Relaxed point defects in CdHSBr (Pmn21)

Each is one defect in a periodic cell, named by the atoms that it adds and removes. Nearby atoms may have rearranged, and its site needn't be the most stable one. Unless it was free, the lattice is the bulk crystal's, which may come from another functional.

Br in place of one Cd atom (Br13Cd11H12S12, charge +2, atomic moments summing to 0.7 μB), loosely relaxed in r2SCAN+rVV10:
48
Lattice="4.021 -6.6945 6.1977 4.021 -6.6945 -6.1977 8.042 6.6945 0" pbc="T T T"
Br 5.913 -3.958 -4.812
Br 10.13 -3.898 -4.62
S 12.012 -0.762 -4.344
Cd 6.159 -8.187 -3.157
Cd 5.971 -1.394 -3.133
Cd 9.914 -1.6 -2.962
H 5.936 -5.127 -2.427
H 10.14 -5.108 -2.418
H 10.096 1.432 -2.42
Br 8.155 -9.131 -1.636
Br 7.884 -2.796 -1.59
Br 12.114 -2.831 -1.582
Br 3.963 -2.728 -1.628
Br 8.088 3.956 -1.56
S 5.955 -6.098 -1.486
S 10.14 -6.114 -1.51
S 5.963 0.638 -1.451
S 10.063 0.534 -1.41
Br 8.129 -12.022 -0.342
Cd 8.015 -5.268 -0.154
Cd 8.048 1.523 -0.073
Cd 12.022 -5.177 0.014
Cd 4.019 -5.149 0.019
Cd 4.103 1.752 0.023
H 3.981 -1.356 0.481
H 8.107 -1.486 0.644
H 12.067 -1.52 0.551
H 8.042 -8.199 0.702
H 12.045 -8.225 0.68
H 7.985 4.988 0.881
Br 14.174 -4.137 1.417
Br 9.979 -4.038 1.495
Br 6.043 -3.932 1.547
S 3.981 -0.439 1.48
S 12.061 -7.271 1.643
S 7.977 -7.227 1.647
S 12.082 -0.657 1.6
S 8.127 -0.541 1.619
Br 10.084 2.733 1.585
Cd 6.011 -8.474 2.874
Cd 10.096 -1.735 2.925
Cd 6.03 -1.4 2.85
H 5.781 -5.072 3.631
H 10.289 1.528 3.713
H 10.034 -5.121 3.768
S 5.879 -6.051 4.598
Br 8.071 -2.662 4.61
S 10.259 0.546 4.673

Br in place of one Cd atom (Br13Cd11H12S12, charge -2, atomic moments summing to 0.8 μB), loosely relaxed in r2SCAN+rVV10:
48
Lattice="4.021 -6.6945 6.1977 4.021 -6.6945 -6.1977 8.042 6.6945 0" pbc="T T T"
S 12.091 -0.671 -4.574
Br 6.807 -3.927 -4.471
Cd 6.073 -8.167 -3.309
Cd 10.154 -1.624 -3.22
Cd 6.113 -1.53 -3.197
H 6.135 -5.158 -2.482
H 10.053 -5.184 -2.49
H 9.999 1.448 -2.541
Br 8.016 -9.392 -1.891
S 10.058 -6.163 -1.551
Br 4.038 -2.749 -1.627
S 6.092 0.588 -1.59
S 6.052 -6.131 -1.539
Br 12.114 -2.801 -1.526
Br 8.163 -2.693 -1.498
S 10.067 0.521 -1.548
Br 7.9 4.006 -1.483
Cd 3.912 1.409 -0.436
Cd 12.172 -5.306 -0.255
Cd 4.026 -5.19 -0.17
Cd 8.057 -5.309 -0.085
Cd 8.095 1.537 -0.14
H 4.049 -1.518 0.498
H 8.093 -1.531 0.592
H 12.052 -1.52 0.637
H 12.079 -8.259 0.666
H 8.065 5.003 0.742
H 8.011 -8.602 0.996
Br 7.992 -10.822 1.147
Br 6.048 -3.998 1.411
S 4.055 -0.493 1.383
Br 10.094 2.721 1.398
Br 9.86 -3.975 1.513
S 8.026 -0.571 1.55
Br 6.192 2.646 1.526
S 8.056 -7.357 1.612
S 12.142 -7.253 1.566
S 12.001 -0.526 1.555
Br 13.287 -3.86 1.829
Cd 5.97 -1.503 2.88
Cd 5.982 -8.044 3.093
Cd 9.999 -1.42 3.069
H 10.13 -5.212 3.582
H 10.08 1.486 3.703
H 5.695 -5.18 3.797
Br 7.978 -2.743 4.567
S 10.204 0.576 4.693
S 5.769 -6.115 4.767

Br in place of one H atom (Br13Cd12H11S12, charge +2), loosely relaxed in r2SCAN+rVV10:
48
Lattice="4.021 -6.6945 6.1977 4.021 -6.6945 -6.1977 8.042 6.6945 0" pbc="T T T"
Br 6.029 -3.886 -4.722
Br 10.093 -3.967 -4.608
S 12.117 -0.614 -4.62
Cd 6.044 -8.273 -3.203
Cd 10.125 -1.504 -3.229
Cd 6.111 -1.464 -3.089
H 10.068 -5.268 -2.554
H 5.822 -5.217 -2.523
H 10.129 1.544 -2.343
Br 8.063 -9.593 -1.765
Br 4.026 -2.743 -1.793
S 5.985 -6.15 -1.553
Br 12.089 -2.784 -1.59
Br 8.119 -2.612 -1.569
S 10.008 -6.181 -1.544
S 10.087 0.51 -1.475
Br 7.895 3.794 -1.463
S 6.043 0.572 -1.395
Cd 7.968 -4.96 -0.406
Cd 12.064 -5.286 -0.239
Cd 8.07 -11.984 -0.065
Cd 4.031 -5.4 0.029
Cd 8.103 1.402 0.017
Cd 4.067 1.609 0.023
H 4.011 -1.498 0.582
H 8.052 5.11 0.632
H 12.012 -8.264 0.666
H 8.051 -1.557 0.655
H 12.225 -1.724 0.796
Br 7.406 -8.258 0.881
Br 14.009 -4.108 1.399
Br 5.961 -3.927 1.405
Br 10.12 2.698 1.449
Br 10.07 -4.031 1.526
S 12.071 -7.274 1.592
S 3.995 -0.569 1.566
S 8.073 -0.63 1.643
S 8.383 -6.522 1.715
S 12.143 -0.75 1.737
Cd 6.013 -1.539 2.942
Cd 10.006 -1.663 3.052
Cd 5.818 -8.279 3.526
H 6.031 -5.187 3.64
H 10.133 1.39 3.661
H 10.137 -5.152 3.862
Br 7.992 -2.767 4.604
S 10.109 0.458 4.647
S 6.107 -6.033 4.697

Br in place of one H atom (Br13Cd12H11S12, charge -2), loosely relaxed in r2SCAN+rVV10:
48
Lattice="4.021 -6.6945 6.1977 4.021 -6.6945 -6.1977 8.042 6.6945 0" pbc="T T T"
Br 10.113 -3.922 -4.62
S 11.962 -0.463 -4.486
Br 6.5 -4.239 -4.386
Cd 5.907 -1.669 -3.455
Cd 6.081 -8.132 -3.379
Cd 9.947 -1.598 -3.105
H 6.367 -5.322 -2.254
H 9.701 -5.137 -2.31
H 10.1 1.34 -2.339
Br 3.982 -2.922 -1.683
Br 12.184 -2.77 -1.574
Br 7.995 -2.656 -1.568
S 9.95 -6.184 -1.488
S 6.13 -6.375 -1.431
S 14.03 -6.038 -1.418
S 10.154 0.408 -1.351
S 6.254 0.638 -1.449
Br 8.004 4.158 -1.444
Cd 4.04 1.49 -0.403
Cd 4.131 -5.201 -0.101
Cd 11.935 -5.139 -0.077
Cd 8.101 1.604 -0.087
Cd 7.976 -11.736 0.105
Cd 8.047 -5.794 0.25
H 4.128 -1.564 0.449
Br 7.909 -9.147 0.519
H 12.068 -8.274 0.561
H 8.153 -1.438 0.655
H 12.014 -1.446 0.66
H 7.904 5.369 0.661
Br 6.178 -3.886 1.161
S 4.056 -0.523 1.313
Br 9.977 -3.773 1.41
Br 9.984 2.787 1.353
S 12.006 -7.316 1.514
S 8.124 -0.512 1.651
S 12.118 -0.529 1.653
Br 13.506 -4.215 1.994
S 8.089 -6.616 2.556
Cd 6.201 -8.279 2.762
Cd 6.023 -1.405 2.822
Cd 10.107 -1.494 3.099
H 10.298 -5.162 3.736
Br 4.097 -3.052 3.672
H 5.758 -5.194 3.823
H 10.027 1.6 3.813
Br 7.97 -2.729 4.564
S 5.799 -6.071 4.847

Br in place of one H atom (Br13Cd12H11S12, charge +1, atomic moments summing to 0.7 μB), loosely relaxed in r2SCAN+rVV10:
48
Lattice="4.021 -6.6945 6.1977 4.021 -6.6945 -6.1977 8.042 6.6945 0" pbc="T T T"
Br 6.008 -3.888 -4.702
Br 10.075 -3.95 -4.628
S 12.137 -0.611 -4.627
Cd 6.052 -8.283 -3.185
Cd 10.139 -1.494 -3.238
Cd 6.095 -1.46 -3.106
H 10.138 -5.268 -2.587
H 5.857 -5.227 -2.545
H 10.128 1.499 -2.374
Br 8.053 -9.643 -1.79
Br 4.035 -2.724 -1.743
S 6.005 -6.154 -1.565
S 10.052 -6.167 -1.57
Br 12.101 -2.787 -1.59
Br 8.119 -2.612 -1.574
S 10.104 0.493 -1.471
Br 7.909 3.812 -1.476
S 6.059 0.567 -1.395
Cd 8.018 -4.975 -0.426
Cd 12.069 -5.282 -0.191
Cd 8.021 -11.924 -0.052
Cd 4.05 -5.369 0.008
Cd 8.099 1.4 0.005
Cd 4.048 1.575 0.009
H 4.017 -1.495 0.592
H 8.076 5.123 0.615
H 12.02 -8.32 0.668
H 8.032 -1.56 0.656
H 12.166 -1.671 0.789
Br 7.325 -8.194 0.99
Br 5.996 -3.937 1.376
Br 10.095 2.701 1.428
Br 13.97 -4.178 1.495
Br 10.126 -3.964 1.512
S 12.069 -7.316 1.577
S 4.004 -0.572 1.581
S 8.038 -0.635 1.646
S 8.457 -6.469 1.674
S 12.091 -0.693 1.724
Cd 5.994 -1.572 2.978
Cd 9.992 -1.631 3.047
Cd 5.827 -8.287 3.448
H 6.032 -5.205 3.7
H 10.1 1.402 3.673
H 10.142 -5.161 3.858
Br 7.984 -2.81 4.595
S 6.07 -6.08 4.733
S 10.092 0.468 4.655

Br in place of one H atom (Br13Cd12H11S12, charge -1, atomic moments summing to 0.7 μB), relaxed in r2SCAN+rVV10:
48
Lattice="4.021 -6.6945 6.1977 4.021 -6.6945 -6.1977 8.042 6.6945 0" pbc="T T T"
Br 10.05 -3.942 -4.679
S 12.009 -0.506 -4.579
Br 6.235 -4.093 -4.411
Cd 6.012 -8.159 -3.292
Cd 10.037 -1.592 -3.171
Cd 6.065 -1.607 -3.131
H 6.159 -5.272 -2.358
H 9.931 -5.138 -2.387
H 10.074 1.379 -2.431
Br 3.992 -2.858 -1.554
Br 8.095 -2.754 -1.555
Br 12.137 -2.802 -1.581
Br 7.999 4.005 -1.558
S 6.089 -6.291 -1.464
S 10.012 -6.158 -1.5
S 10.099 0.429 -1.461
S 6.104 0.585 -1.456
S 14.099 -6.073 -1.402
Cd 4.026 1.552 -0.187
Cd 4.07 -5.245 -0.11
Cd 12.024 -5.203 -0.056
Cd 8.06 1.459 -0.093
Cd 8.032 -11.559 0.138
Cd 8.073 -5.512 0.114
Br 8.072 -8.677 0.174
H 4.054 -1.486 0.539
H 12.002 -8.245 0.636
H 7.99 5.321 0.576
H 8.093 -1.574 0.686
H 12.074 -1.513 0.705
Br 6.16 -3.928 1.249
Br 9.905 2.722 1.332
Br 10.088 -3.893 1.498
S 4.021 -0.497 1.468
S 12.033 -7.289 1.594
S 8.059 -0.603 1.635
S 12.085 -0.539 1.648
Br 13.892 -4.071 1.764
S 8.068 -6.91 2.278
Cd 5.982 -1.452 2.949
Cd 6.032 -8.207 3.09
Cd 10.065 -1.456 3.099
Br 4.008 -3.224 3.64
H 10.169 -5.223 3.717
H 5.912 -5.185 3.82
H 9.988 1.543 3.812
Br 7.973 -2.748 4.59
S 5.878 -6.04 4.864

S in place of one Br atom (Br11Cd12H12S13, charge -1), loosely relaxed in r2SCAN+rVV10:
48
Lattice="4.021 -6.6945 6.1977 4.021 -6.6945 -6.1977 8.042 6.6945 0" pbc="T T T"
Br 6.016 -3.938 -4.692
Br 10.033 -3.938 -4.664
S 12.034 -0.559 -4.6
S 7.935 -0.63 -4.466
Cd 6.038 -8.223 -3.239
Cd 10.043 -1.521 -3.145
Cd 5.876 -1.663 -2.917
H 6.16 -5.234 -2.538
H 9.966 1.462 -2.493
H 10.084 -5.19 -2.437
Br 8.033 -9.433 -1.612
Br 12.073 -2.787 -1.609
Br 7.99 3.939 -1.566
S 10.065 -6.178 -1.512
S 6.026 -6.144 -1.542
Br 8.085 -2.816 -1.535
S 3.955 -2.551 -1.512
S 6.048 0.608 -1.461
S 10.067 0.563 -1.483
Cd 4.047 -4.822 -0.374
Cd 8.019 -11.855 -0.079
Cd 8.038 -5.271 -0.076
Cd 4.01 1.548 -0.085
Cd 8.057 1.538 -0.061
Cd 12.042 -5.293 0.004
H 4.007 -1.478 0.408
H 8.075 -1.493 0.604
H 7.994 5.192 0.625
H 8.074 -8.223 0.699
H 12.218 -1.473 0.678
H 11.958 -8.275 0.768
Br 6.057 -3.962 1.501
Br 14.051 -3.972 1.488
Br 10.073 -3.939 1.497
S 4.026 -0.61 1.51
Br 10.055 2.713 1.53
S 8.078 -7.243 1.63
S 8.073 -0.561 1.589
S 12.219 -0.508 1.625
Cd 10.172 -1.443 2.909
Cd 6.031 -1.543 2.95
Cd 6.131 -8.282 3.171
H 5.986 -5.153 3.727
H 10.092 -5.183 3.729
H 9.975 1.533 3.8
Br 8.066 -2.723 4.572
S 6.005 -6.073 4.721
S 10.026 0.537 4.716

S in place of one Cd atom (Br12Cd11H12S13, charge +2), loosely relaxed in r2SCAN+rVV10:
48
Lattice="4.021 -6.6945 6.1977 4.021 -6.6945 -6.1977 8.042 6.6945 0" pbc="T T T"
S 12.068 -0.448 -5.189
Br 6.015 -3.932 -4.665
Br 10.222 -3.731 -4.629
S 8.074 -0.605 -4.454
Cd 5.959 -1.483 -3.101
Cd 6.25 -8.284 -2.996
Cd 9.859 -1.607 -2.809
H 6.012 -5.2 -2.544
H 10.026 1.472 -2.475
H 10.207 -5.124 -2.419
Br 12.11 -2.711 -1.664
Br 8.045 3.904 -1.676
Br 3.883 -2.676 -1.601
Br 8.2 -9.43 -1.549
S 5.938 -6.12 -1.546
S 10.179 -6.114 -1.494
Br 7.859 -2.782 -1.436
S 5.882 0.609 -1.367
S 10.068 0.599 -1.439
S 8.099 -12.265 -0.336
Cd 8.005 -5.327 -0.173
Cd 8.018 1.501 -0.069
Cd 4.026 -5.05 -0.028
Cd 11.976 -5.208 0.119
H 8.068 5.236 0.058
Cd 4.13 1.777 0.22
H 12.026 -1.433 0.5
H 3.988 -1.384 0.621
H 8.122 -8.286 0.684
H 8.039 -1.446 0.67
H 12.089 -8.277 0.808
Br 14.066 -4.112 1.406
Br 9.938 -4.063 1.519
Br 10.031 2.831 1.546
S 8.012 -7.291 1.602
Br 6.042 -4.023 1.595
S 12.04 -0.582 1.56
S 4.007 -0.491 1.641
S 8.066 -0.516 1.662
Cd 5.987 -8.456 2.75
Cd 10.059 -1.707 2.847
Cd 6.053 -1.53 2.987
H 10.499 1.653 3.835
H 5.652 -5.086 3.858
H 9.929 -5.136 3.868
Br 8.116 -2.669 4.648
S 5.775 -6.143 4.728
S 10.381 0.585 4.684

S in place of one Cd atom (Br12Cd11H12S13, charge +1, atomic moments summing to 0.7 μB), loosely relaxed in r2SCAN+rVV10:
48
Lattice="4.021 -6.6945 6.1977 4.021 -6.6945 -6.1977 8.042 6.6945 0" pbc="T T T"
S 12.227 -0.544 -5.087
Br 10.215 -3.756 -4.659
Br 6.135 -3.868 -4.553
Cd 5.99 -1.463 -3.104
Cd 6.261 -8.28 -3.011
Cd 9.876 -1.57 -2.915
H 6.08 -5.182 -2.5
H 10.048 1.498 -2.514
H 10.075 -5.114 -2.408
Br 12.106 -2.664 -1.712
Br 8.03 3.913 -1.684
Br 3.923 -2.685 -1.582
Br 8.172 -9.489 -1.548
S 6 -6.115 -1.514
S 10.049 -6.087 -1.467
S 10.087 0.609 -1.49
Br 7.924 -2.737 -1.429
S 5.928 0.634 -1.415
S 8.308 -12.397 -0.23
Cd 4.049 -5.084 -0.056
Cd 8.056 1.51 -0.096
Cd 7.995 -5.228 -0.039
Cd 12.038 -5.208 -0.013
Cd 4.12 1.752 0.173
H 8.092 5.154 0.156
H 7.917 -1.471 0.628
H 11.991 -1.45 0.55
H 4.03 -1.397 0.628
H 8.118 -8.236 0.668
H 12.063 -8.234 0.773
Br 14.129 -4.111 1.374
Br 10.041 -3.942 1.486
Br 10.052 2.825 1.488
S 8.005 -7.285 1.633
Br 6.03 -3.996 1.597
S 12.055 -0.555 1.566
S 4.028 -0.488 1.634
S 7.973 -0.53 1.606
S 12.088 -7.249 1.701
Cd 5.976 -8.491 2.763
Cd 10.011 -1.535 2.898
Cd 6.023 -1.5 3.073
H 9.954 -5.111 3.818
H 10.09 1.488 3.764
H 5.791 -5.147 3.924
Br 8.059 -2.741 4.617
S 9.923 0.464 4.635
S 5.985 -6.162 4.821

S in place of one H atom (Br12Cd12H11S13, charge +1), relaxed in r2SCAN+rVV10:
48
Lattice="4.021 -6.6945 6.1977 4.021 -6.6945 -6.1977 8.042 6.6945 0" pbc="T T T"
Br 10.042 -3.967 -4.694
Br 5.995 -3.919 -4.744
S 12.068 -0.636 -4.579
Cd 6.028 -8.167 -3.17
Cd 6.014 -1.471 -3.214
Cd 10.089 -1.533 -3.147
H 10.211 -5.196 -2.587
H 5.9 -5.097 -2.516
H 10.144 1.436 -2.369
Br 4.051 -2.747 -1.735
S 10.09 -6.119 -1.599
S 6.041 -6.039 -1.553
Br 12.149 -2.782 -1.583
Br 8.032 -2.624 -1.594
S 6.026 0.56 -1.495
Br 7.936 3.86 -1.468
Br 8.044 -9.359 -1.373
S 10.109 0.492 -1.396
Cd 8.085 -4.935 -0.31
Cd 12.069 -5.31 -0.119
Cd 4.016 1.518 -0.086
Cd 8.061 1.46 -0.053
Cd 8.006 -11.968 0.031
Cd 4.072 -5.305 0.026
S 7.054 -8.185 0.573
H 8.158 -1.5 0.609
H 12.044 -8.364 0.675
H 12.148 -1.658 0.714
H 4.013 -1.556 0.671
H 8.046 5.091 0.671
S 8.278 -6.905 1.384
Br 5.977 -3.912 1.535
Br 10.096 -3.924 1.476
Br 10.145 2.758 1.505
S 12.075 -7.359 1.582
S 4.036 -0.591 1.619
S 8.174 -0.566 1.59
Br 13.926 -4.283 1.65
S 12.217 -0.703 1.677
Cd 6.138 -1.452 2.901
Cd 10.074 -1.589 3.056
Cd 5.914 -8.406 3.33
H 6.007 -5.264 3.702
H 10.11 1.463 3.696
H 10.07 -5.16 3.761
Br 7.984 -2.778 4.556
S 6.012 -6.158 4.722
S 10.109 0.519 4.669

S in place of one H atom (Br12Cd12H11S13, charge +3), loosely relaxed in r2SCAN+rVV10:
48
Lattice="4.021 -6.6945 6.1977 4.021 -6.6945 -6.1977 8.042 6.6945 0" pbc="T T T"
Br 6.138 -3.927 -4.683
Br 10.072 -3.887 -4.602
S 12.033 -0.555 -4.624
Cd 5.958 -8.148 -3.224
Cd 10.075 -1.387 -3.155
Cd 6.205 -1.382 -2.874
H 10.046 -5.245 -2.576
H 5.864 -5.168 -2.441
H 10.175 1.634 -2.331
Br 4.062 -2.746 -1.861
S 9.99 -6.192 -1.597
Br 12.087 -2.73 -1.621
Br 8.034 -9.443 -1.51
S 5.996 -6.133 -1.5
Br 8.166 -2.616 -1.543
Br 7.881 3.897 -1.481
S 10.089 0.631 -1.432
S 6.07 0.681 -1.403
Cd 7.944 -12.302 -0.359
Cd 8.031 -4.986 -0.387
Cd 11.927 -5.214 -0.184
Cd 4.139 1.61 0.018
Cd 8.123 1.592 0.049
Cd 4.042 -5.349 0.075
H 8.118 -1.418 0.522
H 3.962 -1.53 0.641
H 11.986 -8.243 0.734
H 12.243 -1.679 0.732
H 7.964 5.07 0.742
S 8.023 -9.036 0.896
S 8.029 -7.215 1.403
Br 13.976 -4.023 1.419
Br 9.953 -4.088 1.473
Br 6.044 -3.993 1.464
Br 10.196 2.816 1.538
S 11.989 -7.225 1.629
S 4.024 -0.603 1.625
S 8.141 -0.535 1.551
S 12.172 -0.728 1.697
Cd 6.156 -1.496 2.835
Cd 10.014 -1.655 2.955
Cd 5.833 -8.259 3.451
H 9.941 1.461 3.619
H 6.108 -5.189 3.667
H 10.063 -5.097 3.797
Br 7.965 -2.749 4.562
S 9.885 0.496 4.573
S 6.156 -6.049 4.718

S in place of one H atom (Br12Cd12H11S13, charge -1), loosely relaxed in r2SCAN+rVV10:
48
Lattice="4.021 -6.6945 6.1977 4.021 -6.6945 -6.1977 8.042 6.6945 0" pbc="T T T"
Br 10.064 -3.946 -4.712
S 12.027 -0.389 -4.599
Br 6.277 -4.08 -4.406
Cd 5.991 -8.085 -3.306
Cd 10.103 -1.564 -3.21
Cd 6.129 -1.637 -3.079
H 10.007 -5.098 -2.354
H 10.055 1.41 -2.429
H 6.103 -5.216 -2.297
Br 12.12 -2.766 -1.593
S 10.051 -6.13 -1.481
Br 4.024 -2.823 -1.494
Br 8.145 -2.758 -1.525
S 10.08 0.449 -1.468
S 6.031 0.575 -1.544
Br 7.948 4.027 -1.527
S 6.079 -6.257 -1.43
S 14.148 -5.967 -1.355
Cd 4.013 1.579 -0.189
Cd 4.037 -5.227 -0.068
Cd 8.023 1.433 -0.139
S 8.05 -8.608 0.032
Cd 12.052 -5.171 -0.012
Cd 8.099 -5.421 0.087
Cd 8.029 -11.221 0.159
H 12.02 -8.223 0.645
H 4.067 -1.464 0.552
H 8.01 5.443 0.553
H 8.113 -1.59 0.734
H 12.06 -1.503 0.766
Br 9.868 2.74 1.317
Br 6.2 -4.006 1.356
Br 10.049 -3.927 1.53
S 4.032 -0.458 1.462
S 12.067 -7.283 1.617
S 8.045 -0.583 1.639
S 12.052 -0.513 1.688
S 8.081 -7.493 1.78
Br 13.827 -3.994 1.826
Cd 5.968 -1.403 2.977
Cd 6.004 -8.128 3.195
Cd 10.041 -1.353 3.178
H 10.124 -5.23 3.629
Br 3.983 -3.136 3.648
H 5.952 -5.144 3.753
H 9.965 1.618 3.84
Br 7.982 -2.705 4.598
S 5.881 -5.982 4.814

Cd in place of one Br atom (Br11Cd13H12S12, charge +3), relaxed in r2SCAN+rVV10:
48
Lattice="4.021 -6.6945 6.1977 4.021 -6.6945 -6.1977 8.042 6.6945 0" pbc="T T T"
Br 10.085 -3.994 -4.655
Br 5.878 -3.887 -4.653
S 12.072 -0.638 -4.651
Cd 6.291 -1.285 -3.318
Cd 6.046 -8.237 -3.245
Cd 10.02 -1.657 -3.208
Cd 3.914 -5.094 -3.127
H 9.219 1.286 -2.527
H 9.783 -5.029 -2.314
H 6.463 -4.784 -1.869
S 10.018 0.584 -1.693
Br 8.006 -9.305 -1.609
Br 7.915 -2.757 -1.638
Br 12.118 -2.634 -1.58
S 5.796 -5.914 -1.5
S 6.178 0.581 -1.471
Br 8.104 3.983 -1.524
S 9.904 -5.998 -1.374
Cd 8.123 -11.78 -0.366
Cd 12.038 -5.078 -0.172
Cd 4.156 1.488 -0.095
Cd 8.095 1.442 0.089
Cd 8.186 -5.15 0.339
Cd 4.234 -5.148 0.408
H 8.07 5.332 0.379
H 12.141 -8.118 0.464
H 11.899 -1.469 0.578
H 8.051 -8.198 0.78
H 4.07 -1.497 0.758
H 8.03 -1.537 0.805
Br 10.155 2.876 1.278
S 12.237 -7.18 1.444
Br 14.152 -3.796 1.536
Br 10.212 -3.881 1.61
Br 6.185 -3.798 1.578
S 11.827 -0.601 1.62
S 4.013 -0.48 1.641
S 8.074 -0.564 1.744
S 8.038 -7.321 1.813
Cd 5.808 -8.071 2.95
Cd 6.006 -1.303 3.14
Cd 9.958 -1.602 3.281
H 10.047 1.525 3.642
H 6.242 -5.197 3.736
H 10.211 -5.102 3.821
S 6.151 -6.142 4.706
Br 7.934 -2.783 4.713
S 10.049 0.668 4.689

Cd in place of one Br atom (Br11Cd13H12S12, charge -1), loosely relaxed in r2SCAN+rVV10:
48
Lattice="4.021 -6.6945 6.1977 4.021 -6.6945 -6.1977 8.042 6.6945 0" pbc="T T T"
Br 6.008 -3.946 -4.685
Br 9.987 -3.941 -4.645
S 12.014 -0.629 -4.588
Cd 5.63 -1.335 -3.278
Cd 6.014 -8.313 -3.192
Cd 9.971 -1.53 -3.169
H 5.773 -5.383 -2.652
H 10.376 -5.246 -2.62
H 10.018 1.369 -2.395
Br 8.052 -9.487 -1.568
S 5.94 -6.251 -1.627
S 10.18 -6.107 -1.592
Cd 3.962 -2.925 -1.63
Br 7.822 -2.631 -1.562
Br 11.982 -2.766 -1.487
S 6.003 0.627 -1.467
Br 8.238 3.912 -1.539
S 10.014 0.416 -1.437
Cd 8.005 -5.078 -0.597
Cd 8.053 1.488 -0.085
Cd 8.035 -11.912 -0.048
Cd 12.066 -5.175 0.037
Cd 3.988 1.493 -0.029
Cd 4.053 -4.996 0.07
H 8.079 -7.944 0.353
H 12.146 -1.379 0.64
H 7.976 5.142 0.616
H 11.919 -8.171 0.679
H 4.112 -1.694 0.689
H 8.103 -1.522 0.711
S 8.066 -6.876 1.19
Br 14.12 -3.948 1.548
Br 10.1 -3.89 1.563
S 4.064 -0.673 1.585
S 11.917 -7.266 1.69
Br 6.267 -3.963 1.723
S 8.124 -0.557 1.658
S 12.187 -0.483 1.658
Br 9.847 2.633 1.774
Cd 6.374 -8.019 2.851
Cd 10.199 -1.544 3.047
Cd 6.111 -1.581 3.057
H 6.079 -5.136 3.807
H 10.015 -5.081 3.8
H 10.001 1.423 3.832
S 6.03 -6.132 4.736
Br 8.137 -2.713 4.724
S 10.045 0.475 4.804

Cd in place of one Br atom (Br11Cd13H12S12, charge -3), loosely relaxed in r2SCAN+rVV10:
48
Lattice="4.021 -6.6945 6.1977 4.021 -6.6945 -6.1977 8.042 6.6945 0" pbc="T T T"
Br 6.16 -3.97 -4.684
Br 9.958 -3.923 -4.601
S 12.021 -0.548 -4.575
Cd 6.023 -8.244 -3.181
Cd 5.694 -1.453 -3.153
Cd 9.999 -1.528 -3.176
H 5.865 -5.309 -2.637
H 10.304 -5.238 -2.626
H 10.001 1.389 -2.39
Br 8.063 -9.452 -1.55
S 5.964 -6.205 -1.627
S 10.161 -6.137 -1.62
Cd 4.027 -2.916 -1.629
Br 12.024 -2.772 -1.453
Br 8.036 -2.694 -1.489
S 6.037 0.685 -1.491
Br 8.099 3.948 -1.477
S 9.977 0.422 -1.447
Cd 8.026 -5.115 -0.483
Cd 3.943 1.462 -0.156
Cd 8.03 1.57 -0.075
Cd 8.036 -11.809 -0.002
Cd 12.072 -5.233 -0.001
Cd 3.974 -4.968 0.08
H 8.116 -7.956 0.421
H 12.134 -1.321 0.602
H 7.991 5.237 0.615
H 11.898 -8.194 0.731
H 4.075 -1.732 0.682
H 8.122 -1.44 0.651
S 8.072 -6.907 1.274
Br 14.026 -3.986 1.546
S 4.066 -0.674 1.538
Br 10.108 -3.865 1.591
S 8.106 -0.502 1.628
S 12.193 -0.44 1.63
S 11.911 -7.252 1.704
Br 6.277 -3.945 1.763
Br 9.817 2.704 1.832
Cd 6.353 -8.15 2.976
Cd 6.111 -1.562 3.011
Cd 10.19 -1.5 3.006
H 5.981 -5.18 3.777
H 10.031 -5.028 3.772
H 9.998 1.434 3.835
S 5.903 -6.153 4.724
Br 8.104 -2.694 4.727
S 10.08 0.462 4.779

Cd in place of one Br atom (Br11Cd13H12S12, charge +2, atomic moments summing to 0.6 μB), relaxed in r2SCAN+rVV10:
48
Lattice="4.021 -6.6945 6.1977 4.021 -6.6945 -6.1977 8.042 6.6945 0" pbc="T T T"
Br 10.063 -3.924 -4.66
Br 5.988 -3.862 -4.608
S 12.099 -0.518 -4.544
Cd 6.309 -1.214 -3.28
Cd 10.094 -1.548 -3.151
Cd 6.056 -8.202 -3.126
Cd 4.055 -3.738 -2.673
H 9.743 1.463 -2.457
H 6.375 -5.229 -2.358
H 9.85 -5.17 -2.422
Br 7.959 -2.707 -1.63
Br 12.092 -2.723 -1.553
Br 8.108 4.01 -1.601
Br 8.027 -9.453 -1.529
S 6.125 0.629 -1.46
S 10.018 0.564 -1.484
S 6.079 -6.142 -1.404
S 9.896 -6.111 -1.446
Cd 11.957 -5.156 -0.237
Cd 8.024 -11.933 -0.133
Cd 4.011 -5.155 -0.047
Cd 4.123 1.48 -0.036
Cd 8.027 -5.129 0.123
Cd 8.08 1.49 0.08
H 12.186 -8.122 0.552
H 11.941 -1.486 0.604
H 4.026 -1.554 0.731
H 7.997 -1.524 0.736
H 8.094 5.226 0.686
H 8.041 -8.217 0.793
Br 10.089 2.862 1.422
S 12.263 -7.141 1.489
Br 5.972 -3.88 1.474
Br 10.085 -3.925 1.524
S 11.869 -0.506 1.54
Br 14.15 -3.843 1.612
S 4.025 -0.553 1.635
S 8.008 -0.582 1.708
S 8.051 -7.321 1.813
Cd 5.788 -7.939 2.956
Cd 9.986 -1.561 3.139
Cd 5.998 -1.501 3.122
H 10.086 1.54 3.689
H 6.112 -5.079 3.834
H 10.115 -5.059 3.83
Br 7.994 -2.789 4.68
S 10.021 0.624 4.684
S 6.097 -6.071 4.757
